Relaxed structures from a DFT study of HfCp(NMe2)3 adsorbed on amorphous InGaZnO4 with 6.9 OH per nm²

They can include metastable forms and reference structures, such as a clean host or a free molecule. Learned potentials proposed many of the starting structures, and made any amorphous part.

A slab (C11Ga12H37HfIn12N3O55Zn12), relaxed in r2SCAN+rVV10 with the first 49 atoms held:
143
Lattice="10.829 0 0 0.3179 10.7511 0 0 0 36" pbc="T T F"
H 6.159 1.301 5.038
H 9.985 6.903 5
O 6.706 1.677 5.732
H 1.831 8.44 5.737
O 10.09 6.826 5.95
O 8.868 9.608 6.05
H 6.772 5.285 6.134
O 2.513 8.651 6.381
H 3.297 10.146 6.561
Zn 3.717 7.121 6.902
Zn 6.086 3.032 7.03
O 6.423 4.947 6.963
O 2.601 5.678 7.016
In 7.698 0.346 7.124
Zn 0.766 6.134 7.088
Ga 9.493 8.29 7.071
O 3.888 10.652 7.162
O 5.386 7.717 7.442
O 4.489 2.702 8.114
O 0.259 7.92 8.051
O 1.716 3.176 8.243
Zn 1.709 9.127 8.236
Ga 4.83 9.322 8.173
O 7.258 2.042 8.269
In 2.622 1.39 8.402
H 9.552 5.044 8.396
O 10.501 5.272 8.447
O 8.415 7.617 8.45
O 6.345 10.305 8.376
In 3.377 4.463 8.578
In 6.727 6.307 8.645
O 9.246 10.389 8.787
O 0.994 0.127 8.881
O 3.435 8.629 9.243
In 5.629 1.426 9.6
O 8.09 4.944 9.619
O 4.987 5.459 9.582
Ga 10.218 0.599 9.681
O 9.913 2.411 9.734
Zn 8.079 2.971 9.749
In 10.23 7.105 9.838
In 7.68 9.351 9.783
In 0.573 3.853 9.89
O 3.678 0.929 10.12
O 2.184 5.177 10.183
Zn 4.381 7.154 10.381
O 6.287 7.765 10.385
O 6.467 2.804 10.964
Zn 2.419 8.977 10.968
O 0.554 8.516 10.88
O 6.574 0.065 10.976
O 1.528 2.356 11.123
O 10.403 5.55 11.208
Zn 5.676 4.568 11.294
Ga 8.68 5 11.426
O 9.959 0.347 11.525
O 8.75 8.322 11.492
Ga 2.88 1.184 11.859
O 3.313 7.327 11.905
Ga 7.086 7.543 12.072
Ga 10.282 9.344 12.1
O 8.925 3.338 12.189
O 7.18 5.718 12.22
In 2.311 5.437 12.27
O 3.044 10.108 12.32
In 10.751 2.181 12.474
In 6.538 1.24 12.607
O 4.271 4.625 12.675
O 4.444 1.642 12.859
Zn 4.094 8.628 13.165
O 6.008 8.388 13.266
O 1.63 1.337 13.467
O 0.985 4.061 13.526
Ga 4.708 3.224 13.749
O 1.288 6.597 13.752
O 10.765 9.617 13.856
O 6.597 2.964 13.953
Ga 8.401 3.411 13.984
O 7.685 10.749 14.1
H 1.79 7.292 14.22
Zn 1.87 10.309 14.226
O 9.668 2.106 14.407
O 9.099 4.979 14.594
Zn 9.173 0.312 14.737
Ga 0.18 5.357 14.717
O 2.908 8.719 14.743
Ga 6.909 9.177 14.691
H 6.13 5.543 15.027
O 8.253 7.98 15.01
In 1.628 2.598 15.095
O 3.711 3.15 15.313
Zn 10.218 8.466 15.336
H 3.469 8.879 15.516
H 2.897 5.71 15.663
Ga 8.504 6.308 15.801
H 4.426 6.578 15.792
O 6.623 5.616 15.852
O 10.429 6.698 15.924
O 1.498 0.719 16.043
H 6.591 2.29 15.972
H 3.989 3.827 16.036
O 5.611 9.383 15.961
O 0.666 4.129 16.182
H 5.551 10.294 16.265
C 3.654 6.073 16.373
O 10.046 10.164 16.392
H 0.684 0.505 16.523
H 1.067 4.564 16.94
C 6.727 2.487 17.026
H 3.161 6.836 16.993
H 8.865 3.096 17.146
H 9.402 10.163 17.105
N 4.22 4.995 17.182
C 7.918 2.929 17.644
H 6.904 7.888 17.62
H 4.696 2.109 17.845
H 2.656 3.658 17.803
Hf 6.275 4.857 17.813
N 8.172 6.173 17.757
H 8.609 8.245 17.934
C 5.722 2.401 18.017
C 3.247 4.514 18.166
H 9.741 4.839 18.246
C 7.792 7.544 18.157
H 10.139 6.546 18.438
H 2.549 5.312 18.453
H 4.676 7.209 18.534
C 9.344 5.803 18.561
C 7.647 3.11 19.025
H 3.737 4.185 19.085
H 7.596 7.583 19.232
C 6.293 2.778 19.254
N 5.807 5.767 19.6
H 9.073 5.751 19.622
C 4.946 6.938 19.556
H 8.354 3.442 19.769
H 5.433 7.817 20.003
H 4.014 6.766 20.117
H 5.777 2.824 20.201
H 6.905 4.694 21.044
C 6.231 5.545 20.964
H 6.756 6.423 21.371
H 5.371 5.36 21.629

A slab (C11Ga12H37HfIn12N3O55Zn12), relaxed in r2SCAN+rVV10 with the first 49 atoms held:
143
Lattice="10.829 0 0 0.3179 10.7511 0 0 0 36" pbc="T T F"
H 6.159 1.301 5.038
H 9.985 6.903 5
O 6.706 1.677 5.732
H 1.831 8.44 5.737
O 10.09 6.826 5.95
O 8.868 9.608 6.05
H 6.772 5.285 6.134
O 2.513 8.651 6.381
H 3.297 10.146 6.561
Zn 3.717 7.121 6.902
Zn 6.086 3.032 7.03
O 6.423 4.947 6.963
O 2.601 5.678 7.016
In 7.698 0.346 7.124
Zn 0.766 6.134 7.088
Ga 9.493 8.29 7.071
O 3.888 10.652 7.162
O 5.386 7.717 7.442
O 4.489 2.702 8.114
O 0.259 7.92 8.051
O 1.716 3.176 8.243
Zn 1.709 9.127 8.236
Ga 4.83 9.322 8.173
O 7.258 2.042 8.269
In 2.622 1.39 8.402
H 9.552 5.044 8.396
O 10.501 5.272 8.447
O 8.415 7.617 8.45
O 6.345 10.305 8.376
In 3.377 4.463 8.578
In 6.727 6.307 8.645
O 9.246 10.389 8.787
O 0.994 0.127 8.881
O 3.435 8.629 9.243
In 5.629 1.426 9.6
O 8.09 4.944 9.619
O 4.987 5.459 9.582
Ga 10.218 0.599 9.681
O 9.913 2.411 9.734
Zn 8.079 2.971 9.749
In 10.23 7.105 9.838
In 7.68 9.351 9.783
In 0.573 3.853 9.89
O 3.678 0.929 10.12
O 2.184 5.177 10.183
Zn 4.381 7.154 10.381
O 6.287 7.765 10.385
O 6.467 2.804 10.964
Zn 2.419 8.977 10.968
O 0.565 8.507 10.891
O 6.611 0.094 10.97
O 1.545 2.371 11.16
O 10.409 5.546 11.189
Zn 5.729 4.582 11.292
Ga 8.699 4.987 11.428
O 8.769 8.324 11.43
O 9.967 0.351 11.514
Ga 2.906 1.201 11.892
O 3.251 7.274 11.925
Ga 7.134 7.548 12.087
Ga 10.273 9.344 12.097
In 2.42 5.34 12.213
O 7.215 5.722 12.226
O 8.968 3.355 12.259
O 2.997 10.121 12.343
In 10.761 2.132 12.487
In 6.558 1.255 12.615
O 4.344 4.6 12.675
O 4.466 1.661 12.891
O 5.959 8.523 13.086
Zn 4.052 8.597 13.183
O 1.101 4.288 13.414
O 1.641 1.395 13.543
Ga 4.776 3.238 13.807
O 10.736 9.639 13.833
O 6.64 2.937 14.016
O 7.398 0.033 14.119
Ga 8.426 3.39 14.053
Zn 1.818 10.265 14.193
O 9.723 2.1 14.449
O 8.263 7.888 14.437
Ga 6.924 9.188 14.519
O 9.121 4.975 14.728
O 0.54 6.929 14.693
H 1.452 7.287 14.696
O 2.824 8.594 14.708
Zn 9.211 0.281 14.825
Ga 0.203 5.112 14.803
In 1.553 2.472 15.289
O 3.688 3.152 15.323
Zn 10.104 8.337 15.326
Ga 8.131 6.368 15.509
H 3.38 8.741 15.486
O 5.611 9.022 15.775
H 3.796 3.906 15.914
O 6.461 5.831 15.924
H 5.902 6.616 16
O 1.47 0.517 16.058
O 0.82 4.117 16.2
O 10.085 10.006 16.37
H 0.633 0.232 16.469
H 5.696 9.619 16.523
O 9.333 6.951 16.785
H 1.559 8.049 16.763
H 9.677 9.783 17.27
H 7.481 8.445 17.362
H 10.438 4.542 17.466
H 7.958 4.855 17.622
H 7.461 10.18 17.739
H 8.573 3.197 17.79
H 1.809 5.609 17.831
C 1.468 7.803 17.809
C 8.578 4.2 18.233
C 7.652 9.172 18.154
N 9.953 4.71 18.362
C 1.627 6.522 18.383
Hf 10.034 7.136 18.671
N 9.009 9.068 18.66
H 0.982 9.769 18.707
C 1.171 8.717 18.845
H 6.889 9.006 18.93
H 10.483 2.801 19.129
H 8.126 4.14 19.224
C 10.666 3.863 19.331
H 0.907 4.04 19.262
H 7.374 6.726 19.299
H 8.519 0.243 19.524
C 1.434 6.65 19.78
C 9.132 9.967 19.797
C 1.155 8.006 20.065
H 10.154 10.006 20.172
H 10.324 4.096 20.341
C 7.695 6.633 20.345
H 1.478 5.852 20.504
N 9.139 6.669 20.469
H 8.488 9.663 20.637
H 7.271 5.688 20.718
H 7.21 7.449 20.904
H 0.94 8.418 21.039
C 9.529 6.452 21.837
H 10.613 6.478 21.949
H 9.178 5.477 22.216
H 9.104 7.216 22.509
